Relaxed point defects in Zn2Sn2Sb3As (C2)

Each is one defect in a periodic cell, named by the atoms that it adds and removes. Nearby atoms may have rearranged, and its site needn't be the most stable one. Unless it was free, the lattice is the bulk crystal's, which may come from another functional.

Cu in place of one Zn atom (As6CuSb18Sn12Zn11, charge +1), loosely relaxed in r2SCAN+rVV10:
48
Lattice="4.1589 -9.2611 5.5254 4.1589 9.2611 5.5254 -5.4926 0 11.0453" pbc="T T T"
Sb 1.444 1.734 4.301
Cu -0.475 0.398 4.994
Zn 2.202 -3.255 6.111
Zn 2.314 3.162 6.319
Sb 0.205 -1.512 6.625
Sb 0.166 4.653 6.674
Sn 4.813 -6.003 7.611
Sn 4.838 0.08 7.585
Sn 4.364 6.714 7.727
As 2.807 -4.369 8.203
As 2.844 1.708 8.236
Sn 1.058 6.484 8.68
Sn 0.826 -5.987 8.834
Sn 0.812 0.141 8.861
Sb 5.363 4.739 9.614
Sb -1.415 -4.56 9.735
Sb 5.479 -1.596 9.762
Sb -1.429 1.532 9.835
Zn 3.396 -3.139 10.242
Zn -3.417 -0.148 10.214
Zn 3.448 3.06 10.207
As 1.918 8.256 10.715
Sb 1.335 4.545 10.817
Sb 1.389 -1.615 11.011
Sb 1.41 -7.599 11.097
Zn 6.232 0.205 11.443
Zn -0.658 -3.098 11.775
Zn -0.619 3.036 11.812
Sb -2.725 -1.571 12.272
Sb 4.233 1.609 12.255
Sn 2.016 6.257 12.997
Sn 2.021 0.126 13.158
Sn 2.117 -5.939 13.307
As 0.019 -4.404 13.741
As 0.056 1.775 13.79
As 0.011 7.835 13.797
Sn -1.956 0.145 14.343
Sn -1.998 -6.016 14.372
Sn -1.909 6.179 14.507
Sb 2.732 -1.596 15.229
Zn 0.676 -3.134 15.723
Zn 0.76 3.051 15.75
Sb -1.225 -7.753 16.5
Sb -1.344 -1.606 16.469
Sb -1.128 4.654 16.742
Zn 3.527 -0.199 17.31
Sb 1.552 -4.562 17.748
Sb 1.59 1.548 17.73

Cu in place of one Zn atom (As16CuSb48Sn32Zn31, charge -1), relaxed in r2SCAN+rVV10:
128
Lattice="16.5567 0 -5.5172 5.4926 12.3482 -11.0453 -5.4926 12.3482 11.0453" pbc="T T T"
Zn 20.024 12.337 -15.745
Sn 18.693 9.437 -13.162
Sb 16.461 10.876 -12.252
Sb 12.404 10.737 -11.033
Zn 17.302 12.364 -10.255
Zn 17.263 6.18 -10.245
Zn 10.341 9.278 -10.236
Zn 10.36 15.446 -10.24
Zn 17.258 18.517 -10.244
Sb 15.248 7.807 -9.817
Sb 8.329 10.895 -9.797
Sb 15.269 13.967 -9.822
Sn 13.029 6.334 -8.917
Sn 6.083 9.449 -8.917
Sn 13.036 12.512 -8.924
As 17.92 4.847 -8.287
As 11.01 7.937 -8.285
As 17.933 11.019 -8.29
As 11.019 14.109 -8.289
As 17.928 17.191 -8.286
As 4.114 11.077 -8.231
Sn 15.926 3.243 -7.615
Sn 9.004 6.342 -7.624
Sn 15.931 9.428 -7.624
Sn 8.985 12.549 -7.615
Sn 15.927 15.596 -7.629
Sb 13.704 4.706 -6.73
Sb 6.791 7.816 -6.739
Sb 13.699 10.877 -6.737
Sb 6.712 13.906 -6.698
Sb 13.708 17.054 -6.734
Zn 11.677 9.263 -6.322
Cu 4.778 12.326 -6.348
Zn 11.694 15.434 -6.334
Sb 9.661 4.568 -5.513
Sb 2.752 7.664 -5.514
Sb 9.644 10.746 -5.522
Sb 2.845 13.751 -5.535
Sb 9.652 16.902 -5.518
Zn 7.6 15.41 -4.755
Zn 7.609 3.095 -4.724
Zn 14.514 6.169 -4.708
Zn 7.574 9.298 -4.716
Zn 14.511 12.348 -4.725
Zn 14.522 18.53 -4.726
Zn 7.616 21.612 -4.723
Sb 5.572 10.953 -4.384
Sb 12.514 1.63 -4.289
Sb 5.596 4.725 -4.301
Sb 12.497 7.8 -4.296
Sb 12.499 13.976 -4.298
Sb 5.595 17.047 -4.292
Sb 12.501 20.145 -4.294
Sn 10.296 0.157 -3.394
Sn 3.384 3.246 -3.398
Sn 10.276 6.334 -3.391
Sn 3.415 9.437 -3.41
Sn 10.276 12.504 -3.404
Sn 3.365 15.564 -3.43
Sn 10.281 18.673 -3.405
As 8.273 1.761 -2.767
As 15.174 4.833 -2.756
As 8.259 7.948 -2.777
As 15.173 11.019 -2.764
As 8.26 14.105 -2.772
As 15.174 17.2 -2.763
As 8.269 20.28 -2.763
Sn 6.271 0.164 -2.103
Sn 13.192 3.216 -2.066
Sn 6.273 6.34 -2.101
Sn 13.173 9.419 -2.101
Sn 6.264 12.484 -2.134
Sn 13.175 15.597 -2.105
Sn 6.265 18.682 -2.107
Sb 4.049 1.62 -1.206
Sb 10.969 4.701 -1.217
Sb 4.044 7.791 -1.219
Sb 10.953 10.882 -1.213
Sb 4.067 13.973 -1.222
Sb 10.954 17.054 -1.21
Sb 4.051 20.148 -1.206
Zn 8.961 3.079 -0.803
Zn 2.038 6.167 -0.807
Zn 8.94 9.256 -0.809
Zn 2.054 12.352 -0.818
Zn 8.945 15.42 -0.816
Zn 2.042 18.516 -0.812
Zn 8.949 21.612 -0.809
Sb 0.016 1.482 0.024
Sb 6.922 4.559 0.005
Sb 0.004 7.648 0.009
Sb 6.91 10.739 0.005
Sb 0.01 13.821 0.004
Sb 6.919 16.913 0.011
Sb 0.019 20.001 0.012
Zn 4.863 9.258 0.788
Zn 11.766 12.35 0.802
Zn 4.869 15.434 0.798
Sb 2.844 4.713 1.227
Sb 9.756 7.801 1.221
Sb 2.852 10.891 1.22
Sb 9.753 13.978 1.23
Sb 2.854 17.063 1.224
Sn 7.539 6.329 2.121
Sn 0.636 9.415 2.123
Sn 7.538 12.498 2.125
Sn 0.631 15.593 2.117
Sn 0.646 3.226 2.165
As 5.524 7.936 2.752
As 12.423 11.022 2.764
As 5.525 14.107 2.761
Sn 3.527 6.333 3.414
Sn 10.425 9.414 3.422
Sn 3.527 12.505 3.419
Sb 1.306 7.789 4.313
Sb 8.216 10.886 4.321
Sb 1.306 13.969 4.308
Zn -0.704 6.156 4.72
Zn 6.211 9.25 4.714
Zn -0.705 12.343 4.712
Zn 6.2 15.427 4.725
Zn -0.706 18.533 4.71
Sb -2.737 7.646 5.531
Sb 4.178 10.735 5.535
Sb -2.737 13.826 5.531
Sb 0.104 10.888 6.749
Sn -2.118 9.418 7.645
Zn -3.454 12.337 10.249
